Relaxed structures: La2Ir5B4

One point defect at a time was put into La2Ir5B4: B vacancy; Ir vacancy (site 1 of 3). The perfect cell has 33 atoms. Its lattice was held, and the atoms relaxed.

La2Ir5B4 (Fmmm), relaxed in r2SCAN:
{"group": "Fmmm", "cell": {"a": 5.557, "b": 10.1, "c": 11.352}, "sites": [["B", "16m", 0, 0.1615, 0.1299], ["Ir", "4a", 0, 0, 0], ["Ir", "8e", 0.25, 0.25, 0], ["Ir", "8f", 0.25, 0.25, 0.25], ["La", "8i", 0, 0, 0.3586]]}

La2Ir5B4 (Fmmm), relaxed in PBEsol:
{"group": "Fmmm", "cell": {"a": 5.521, "b": 10.026, "c": 11.286}, "sites": [["B", "16m", 0, 0.16, 0.1307], ["Ir", "4a", 0, 0, 0], ["Ir", "8e", 0.25, 0.25, 0], ["Ir", "8f", 0.25, 0.25, 0.25], ["La", "8i", 0, 0, 0.3589]]}

A neutral B vacancy in La2Ir5B4 (Fmmm), 33-atom cell, relaxed in r2SCAN:
32
Lattice="0 5.0502 -5.6759 0 5.0502 5.6759 8.3357 -5.0502 0" pbc="T T T"
Ir 8.325 0.003 -5.664
Ir 6.971 2.523 -2.834
Ir 1.37 2.555 -2.81
Ir 4.187 2.555 -2.81
La 8.33 -0.031 -1.627
La 2.779 0.074 -1.617
La 5.563 5.02 -1.627
B 0.004 1.664 -1.459
B 5.554 1.664 -1.459
B 2.779 3.4 -1.482
B 5.508 -1.675 -1.431
B 2.779 6.675 -1.438
B 0.049 8.426 -1.431
Ir 2.779 5.006 -0.114
Ir 6.954 -2.519 0.011
Ir 5.568 0.003 0.012
Ir 1.398 2.51 0.022
Ir 4.159 2.51 0.022
Ir 6.939 2.532 0.011
Ir 1.4 7.584 -0.016
B 5.52 -1.684 1.454
B 0.016 1.646 1.469
B 5.541 1.646 1.469
B 2.779 3.49 1.486
B 0.037 8.416 1.454
La 2.779 -0.053 1.585
La 0.052 5.091 1.589
La 5.505 5.091 1.589
Ir 1.408 2.529 2.83
Ir 4.149 2.529 2.83
Ir 6.922 2.523 2.842
Ir 4.157 2.534 5.659

A neutral B vacancy in La2Ir5B4 (Fmmm), 33-atom cell, relaxed in PBEsol:
32
Lattice="0 5.0129 -5.6432 0 5.0129 5.6432 8.2817 -5.0129 0" pbc="T T T"
Ir 8.272 0.002 -5.638
Ir 1.372 2.535 -2.803
Ir 4.149 2.535 -2.803
Ir 6.923 2.504 -2.819
La 2.761 0.068 -1.611
La 0.005 4.98 -1.611
La 5.516 4.98 -1.611
B 0.009 1.639 -1.461
B 5.512 1.639 -1.461
B 2.761 3.4 -1.473
B 5.473 -1.651 -1.431
B 2.761 6.615 -1.439
B 0.048 8.375 -1.431
Ir 2.761 4.981 -0.083
Ir 6.908 -2.501 0.009
Ir 5.531 0.002 0.005
Ir 1.389 2.493 0.021
Ir 4.132 2.493 0.021
Ir 6.895 2.512 0.009
Ir 1.395 7.526 -0.01
B 5.488 -1.655 1.452
B 0.013 1.616 1.466
B 5.508 1.616 1.466
B 2.761 3.476 1.487
B 0.033 8.37 1.452
La 2.761 -0.046 1.566
La 0.04 5.049 1.584
La 5.481 5.049 1.584
Ir 1.398 2.505 2.814
Ir 4.123 2.505 2.814
Ir 6.88 2.504 2.825
Ir 4.126 2.514 5.633

A neutral Ir vacancy (site 1 of 3) in La2Ir5B4 (Fmmm), 33-atom cell, relaxed in r2SCAN:
{"group": "Fmmm", "cell": {"a": 10.1, "b": 11.352, "c": 16.671}, "sites": [["B", "16o", 0.1614, 0.127, 0], ["B", "32p", 0.1619, 0.1299, 0.3333], ["Ir", "8d", 0.25, 0, 0.25], ["Ir", "8f", 0.25, 0.25, 0.25], ["Ir", "8i", 0, 0, 0.3308], ["Ir", "16j", 0.25, 0.25, 0.083], ["Ir", "16n", 0.247, 0, 0.0832], ["La", "8h", 0, 0.137, 0.5], ["La", "16m", 0, 0.1401, 0.1639]]}

A neutral Ir vacancy (site 1 of 3) in La2Ir5B4 (Fmmm), 33-atom cell, relaxed in PBEsol:
{"group": "Fmmm", "cell": {"a": 10.026, "b": 11.286, "c": 16.563}, "sites": [["B", "16o", 0.1554, 0.1272, 0], ["B", "32p", 0.1612, 0.1303, 0.3337], ["Ir", "8d", 0.25, 0, 0.25], ["Ir", "8f", 0.25, 0.25, 0.25], ["Ir", "8i", 0, 0, 0.331], ["Ir", "16j", 0.25, 0.25, 0.0826], ["Ir", "16n", 0.2462, 0, 0.0829], ["La", "8h", 0, 0.137, 0.5], ["La", "16m", 0, 0.1403, 0.1642]]}
